Relaxed structures: R-3c IrF3(0001) on R-3c Al2O3(0001)

2 cells of IrF3(0001) on 2 of Al2O3(0001), with [1-210] along [1-210]; the film is strained by −2.9% and −2.9% in the plane and +4.0% along its normal. The learned potential PET-MAD placed the film on the substrate, for up to three pairs of terminations. DFT then relaxed up to 6 Å on each side of the interface, with the rest of the substrate held and the rest of the film rigid, and the same atoms of each slab alone.

The interface (32 Al, 48 F, 16 Ir and 48 O atoms), relaxed in r2SCAN+rVV10:
144
Lattice="4.7491 0 0 0 8.2256 0 0 0 48" pbc="T T F"
Al 0.001 2.742 6.658
Al 2.375 6.855 6.658
O 3.071 2.781 6.85
O 0.697 6.894 6.85
O 3.249 0.062 6.851
O 0.804 1.268 6.851
O 0.875 4.175 6.851
O 3.178 5.381 6.851
Al 2.375 1.37 7.733
Al 0 5.483 7.733
Al 0 0 7.997
Al 2.375 4.112 7.997
O 1.637 0.089 8.997
O 3.853 1.371 8.998
O 1.634 2.649 8.997
O 4.012 4.202 8.997
O 1.478 5.484 8.998
O 4.009 6.762 8.997
Al 0 2.741 9.872
Al 2.375 6.854 9.872
Al 2.374 1.371 10.329
Al 0 5.484 10.329
O 0.727 1.482 11.174
O 3.295 2.742 11.174
O 0.727 4.001 11.174
O 3.102 5.595 11.174
O 0.92 6.855 11.174
O 3.102 8.114 11.174
Al 0 0 12.012
Al 2.375 4.113 12.012
Al 0 2.742 12.495
Al 2.375 6.855 12.495
O 1.454 0 13.333
O 4.022 1.26 13.333
O 1.647 2.853 13.333
O 3.829 4.113 13.333
O 1.647 5.372 13.333
O 4.022 6.966 13.333
Al 2.375 1.371 14.171
Al 0 5.484 14.171
Al 0 0 14.654
Al 2.375 4.113 14.654
O 3.102 0.111 15.492
O 0.92 1.371 15.492
O 3.102 2.631 15.492
O 0.727 4.224 15.492
O 3.295 5.484 15.492
O 0.727 6.743 15.492
Al 0 2.742 16.33
Al 2.375 6.855 16.33
Al 2.375 1.371 16.812
Al 0 5.484 16.812
O 4.022 1.482 17.651
O 1.454 2.742 17.651
O 4.022 4.001 17.651
O 1.647 5.595 17.651
O 3.829 6.855 17.651
O 1.647 8.114 17.651
Al 2.374 4.124 18.477
Al 0 8.215 18.49
Al 0.003 2.766 18.967
Al 2.372 6.831 18.999
O 3.29 0.022 19.809
O 0.708 1.26 19.828
O 3.097 2.825 19.782
O 0.926 4.099 19.827
O 3.14 5.37 19.789
O 0.732 6.973 19.855
Al 2.352 1.369 20.549
Al 0.001 5.504 20.885
Al 2.405 4.146 21.045
Al 4.738 8.187 21.15
O 3.95 4.181 21.916
O 1.516 5.397 21.943
O 1.664 2.62 21.953
O 3.959 6.831 21.984
O 1.676 8.224 22.005
O 4.011 1.447 22.054
Al 0.086 3.002 22.764
Al 2.401 6.598 22.84
Ir 2.447 1.323 23.253
F 0.836 3.928 24.152
F 3.153 5.52 24.193
F 1.028 6.818 24.204
F 3.459 2.782 24.275
F 0.747 1.387 24.372
F 3.194 8.008 24.355
Ir 2.431 4.102 25.408
Ir 0.105 8.083 25.479
F 3.952 1.225 26.645
F 1.715 2.642 26.597
F 4.034 4.13 26.608
F 1.539 5.416 26.601
F 4.094 6.642 26.635
F 1.722 8.207 26.633
Ir 0.067 2.663 27.758
Ir 2.457 6.752 27.79
F 0.836 1.239 28.939
F 3.206 2.705 28.947
F 0.929 4.037 28.929
F 3.201 5.318 28.968
F 0.836 6.832 28.963
F 3.319 8.115 28.977
Ir 2.45 1.279 30.132
Ir 0.076 5.391 30.132
F 4.069 1.336 31.306
F 1.59 2.646 31.315
F 4.067 3.963 31.309
F 1.695 5.449 31.306
F 3.965 6.759 31.315
F 1.692 8.076 31.309
Ir 2.45 4.022 32.489
Ir 0.076 8.135 32.489
F 0.938 1.279 33.669
F 3.207 2.594 33.669
F 0.831 4.08 33.665
F 3.312 5.391 33.669
F 0.833 6.707 33.669
F 3.206 8.192 33.665
Ir 0.076 2.65 34.846
Ir 2.45 6.762 34.846
F 4.067 1.221 36.023
F 1.695 2.707 36.02
F 3.965 4.017 36.029
F 1.692 5.334 36.023
F 4.069 6.82 36.02
F 1.59 8.13 36.029
Ir 2.439 1.264 37.204
Ir 0.078 5.394 37.232
F 0.792 1.238 38.344
F 3.148 5.348 38.313
F 3.201 7.968 38.254
F 3.289 2.583 38.45
F 0.855 4.025 38.495
F 0.872 6.816 38.476
Ir 4.593 8.064 39.645
Ir 2.503 4.032 39.669
F 3.853 6.614 40.559
F 1.724 5.381 40.747
F 3.304 0.845 40.821
F 4.142 3.788 40.807
Ir 0.198 1.959 41
F 1.901 2.886 41.181
F 1.012 0.109 41.266

The strained slab of R-3c IrF3(0001) alone (48 F and 16 Ir atoms), relaxed in r2SCAN+rVV10:
64
Lattice="4.7491 0 0 0 8.2256 0 0 0 30.72" pbc="T T F"
F 1.556 3.904 6.569
F 0.669 1.104 6.695
Ir 2.353 2.046 6.811
F 3.992 3.163 7.036
F 3.121 0.232 7.111
F 0.814 6.811 7.09
F 3.43 5.562 7.321
Ir 2.688 4.114 8.209
Ir 0.043 8.162 8.181
F 1.698 8.143 9.336
F 4 1.382 9.423
F 1.638 5.353 9.36
F 1.781 2.762 9.54
F 4.14 6.849 9.541
F 4.051 4.227 9.638
Ir 2.446 6.773 10.595
Ir 0.114 2.703 10.655
F 0.872 1.226 11.768
F 3.24 2.714 11.829
F 0.826 6.809 11.783
F 3.273 8.147 11.79
F 0.97 4.037 11.864
F 3.186 5.391 11.852
Ir 2.452 1.297 13.001
Ir 0.078 5.41 13.001
F 4.071 1.354 14.175
F 1.592 2.664 14.184
F 4.068 3.981 14.178
F 1.697 5.467 14.175
F 3.967 6.777 14.184
F 1.694 8.094 14.178
Ir 2.452 4.04 15.358
Ir 0.078 8.153 15.358
F 0.939 1.297 16.537
F 3.209 2.612 16.537
F 0.833 4.098 16.534
F 3.314 5.41 16.537
F 0.834 6.725 16.537
F 3.208 8.21 16.534
Ir 0.078 2.668 17.715
Ir 2.452 6.78 17.715
F 4.068 1.239 18.892
F 1.697 2.725 18.889
F 3.967 4.035 18.898
F 1.694 5.352 18.892
F 4.071 6.838 18.889
F 1.592 8.148 18.898
Ir 2.441 1.282 20.072
Ir 0.079 5.412 20.101
F 3.203 7.986 21.122
F 0.794 1.256 21.213
F 3.149 5.366 21.181
F 3.291 2.602 21.319
F 0.874 6.834 21.345
F 0.857 4.043 21.364
Ir 2.505 4.05 22.538
Ir 4.595 8.082 22.514
F 3.854 6.633 23.427
F 1.725 5.399 23.616
F 3.306 0.863 23.69
F 4.144 3.806 23.675
Ir 0.2 1.977 23.868
F 1.903 2.904 24.049
F 1.014 0.127 24.134

The interface (32 Al, 48 F, 16 Ir and 48 O atoms), relaxed in r2SCAN+rVV10:
144
Lattice="4.7491 0 0 0 8.2256 0 0 0 48" pbc="T T F"
Al 0.001 2.742 6.665
Al 2.375 6.855 6.665
O 3.249 0.062 6.858
O 0.804 1.268 6.858
O 3.071 2.781 6.857
O 0.875 4.175 6.858
O 3.178 5.381 6.858
O 0.697 6.894 6.857
Al 2.375 1.37 7.74
Al 0 5.483 7.74
Al 0 0 8.004
Al 2.375 4.112 8.004
O 1.637 0.089 9.005
O 3.853 1.371 9.005
O 1.634 2.649 9.004
O 4.012 4.202 9.005
O 1.478 5.484 9.005
O 4.009 6.762 9.004
Al 0 2.741 9.879
Al 2.375 6.854 9.879
Al 2.374 1.371 10.336
Al 0 5.484 10.336
O 0.727 1.482 11.182
O 3.295 2.742 11.182
O 0.727 4.001 11.182
O 3.102 5.595 11.182
O 0.92 6.855 11.182
O 3.102 8.114 11.182
Al 0 0 12.02
Al 2.375 4.113 12.02
Al 0 2.742 12.502
Al 2.375 6.855 12.502
O 1.454 0 13.34
O 4.022 1.26 13.34
O 1.647 2.853 13.34
O 3.829 4.113 13.34
O 1.647 5.372 13.34
O 4.022 6.966 13.34
Al 2.375 1.371 14.178
Al 0 5.484 14.178
Al 0 0 14.661
Al 2.375 4.113 14.661
O 3.102 0.111 15.499
O 0.92 1.371 15.499
O 3.102 2.631 15.499
O 0.727 4.224 15.499
O 3.295 5.484 15.499
O 0.727 6.743 15.499
Al 0 2.742 16.337
Al 2.375 6.855 16.337
Al 2.375 1.371 16.82
Al 0 5.484 16.82
O 4.022 1.482 17.658
O 1.454 2.742 17.658
O 4.022 4.001 17.658
O 1.647 5.595 17.658
O 3.829 6.855 17.658
O 1.647 8.114 17.658
Al 4.748 0.012 18.483
Al 2.374 4.102 18.496
Al 4.748 2.718 19.005
Al 2.378 6.879 18.973
O 0.765 1.256 19.797
O 0.914 4.135 19.817
O 3.082 5.374 19.834
O 0.722 6.938 19.789
O 3.301 8.212 19.834
O 3.108 2.858 19.861
Al 4.726 5.482 20.554
Al 2.376 1.39 20.891
Al 0.03 0.033 21.051
Al 2.365 4.073 21.155
O 1.575 0.068 21.922
O 3.891 1.283 21.949
O 1.586 2.717 21.99
O 4.051 4.11 22.011
O 4.04 6.732 21.959
O 1.636 5.556 22.06
Al 0.028 2.485 22.845
Al 2.46 7.113 22.768
Ir 0.074 5.434 23.259
F 0.783 1.407 24.198
F 3.402 2.701 24.211
F 3.214 8.038 24.155
F 1.08 6.895 24.28
F 0.818 3.893 24.364
F 3.125 5.496 24.379
Ir 0.058 8.216 25.413
Ir 2.481 3.968 25.485
F 1.665 0.018 26.61
F 3.912 1.301 26.605
F 1.717 2.525 26.638
F 4.099 4.097 26.637
F 4.09 6.748 26.598
F 1.579 5.336 26.65
Ir 0.082 2.637 27.794
Ir 2.443 6.774 27.761
F 3.211 5.345 28.939
F 0.831 6.818 28.949
F 3.307 8.149 28.932
F 0.825 1.199 28.97
F 3.207 2.722 28.966
F 0.945 4.001 28.979
Ir 2.45 1.278 30.133
Ir 0.076 5.391 30.133
F 4.069 1.336 31.309
F 1.589 2.647 31.313
F 4.068 3.963 31.312
F 1.695 5.448 31.309
F 3.963 6.76 31.313
F 1.694 8.076 31.312
Ir 2.45 4.019 32.49
Ir 0.076 8.131 32.49
F 0.936 1.273 33.673
F 3.208 2.59 33.667
F 0.831 4.076 33.664
F 3.311 5.386 33.673
F 0.834 6.703 33.667
F 3.206 8.189 33.664
Ir 0.076 2.649 34.847
Ir 2.45 6.762 34.847
F 4.068 1.221 36.026
F 1.695 2.707 36.023
F 3.963 4.018 36.027
F 1.694 5.334 36.026
F 4.069 6.819 36.023
F 1.589 8.131 36.027
Ir 2.455 1.279 37.235
Ir 0.059 5.373 37.2
F 0.826 3.852 38.25
F 0.772 1.228 38.31
F 3.153 5.344 38.329
F 0.908 6.695 38.447
F 3.249 2.697 38.48
F 3.227 8.138 38.499
Ir 2.218 3.956 39.639
Ir 0.126 8.145 39.673
F 1.49 2.511 40.566
F 4.117 1.277 40.751
F 0.93 4.976 40.809
F 1.778 7.898 40.794
Ir 2.579 6.075 40.993
F 4.271 7.011 41.201
F 3.393 4.219 41.252

The strained slab of R-3c IrF3(0001) alone (48 F and 16 Ir atoms), relaxed in r2SCAN+rVV10:
64
Lattice="4.7491 0 0 0 8.2256 0 0 0 32" pbc="T T F"
F 2.755 5.921 6.727
F 3.329 3.203 7.686
Ir 4.106 5.075 7.711
F 0.367 6.773 7.987
F 0.983 4.075 8.236
F 0.67 1.301 8.296
F 3.061 0.009 8.411
Ir 2.598 4.109 9.33
Ir 4.673 8.175 9.359
F 3.979 1.326 10.622
F 1.686 2.687 10.602
F 4.106 4.101 10.639
F 1.673 5.32 10.643
F 3.99 6.709 10.56
F 1.547 8.14 10.619
Ir 0.108 2.672 11.804
Ir 2.426 6.771 11.786
F 0.84 1.242 12.994
F 3.23 2.71 12.99
F 0.949 4.038 13.007
F 3.223 5.366 12.974
F 0.827 6.837 12.99
F 3.276 8.161 12.959
Ir 2.451 1.297 14.173
Ir 0.077 5.41 14.173
F 4.071 1.355 15.349
F 1.696 5.468 15.349
F 1.59 2.667 15.352
F 4.069 3.982 15.352
F 3.964 6.779 15.352
F 1.695 8.095 15.352
Ir 2.451 4.038 16.53
Ir 0.077 8.15 16.53
F 0.937 1.293 17.713
F 3.21 2.609 17.707
F 0.832 4.095 17.704
F 3.312 5.405 17.713
F 0.835 6.722 17.707
F 3.207 8.208 17.704
Ir 0.077 2.668 18.887
Ir 2.451 6.781 18.887
F 4.069 1.24 20.066
F 1.696 2.726 20.063
F 3.964 4.038 20.067
F 1.695 5.353 20.066
F 4.071 6.839 20.063
F 1.59 8.15 20.067
Ir 0.06 5.392 21.24
Ir 2.456 1.298 21.275
F 0.773 1.247 22.349
F 0.827 3.872 22.29
F 3.154 5.363 22.369
F 3.25 2.716 22.52
F 0.909 6.714 22.487
F 3.228 8.157 22.539
Ir 2.22 3.976 23.679
Ir 0.127 8.165 23.713
F 1.491 2.531 24.606
F 4.118 1.296 24.791
F 0.931 4.995 24.849
F 1.779 7.917 24.834
Ir 2.58 6.094 25.033
F 4.272 7.03 25.241
F 3.395 4.239 25.292
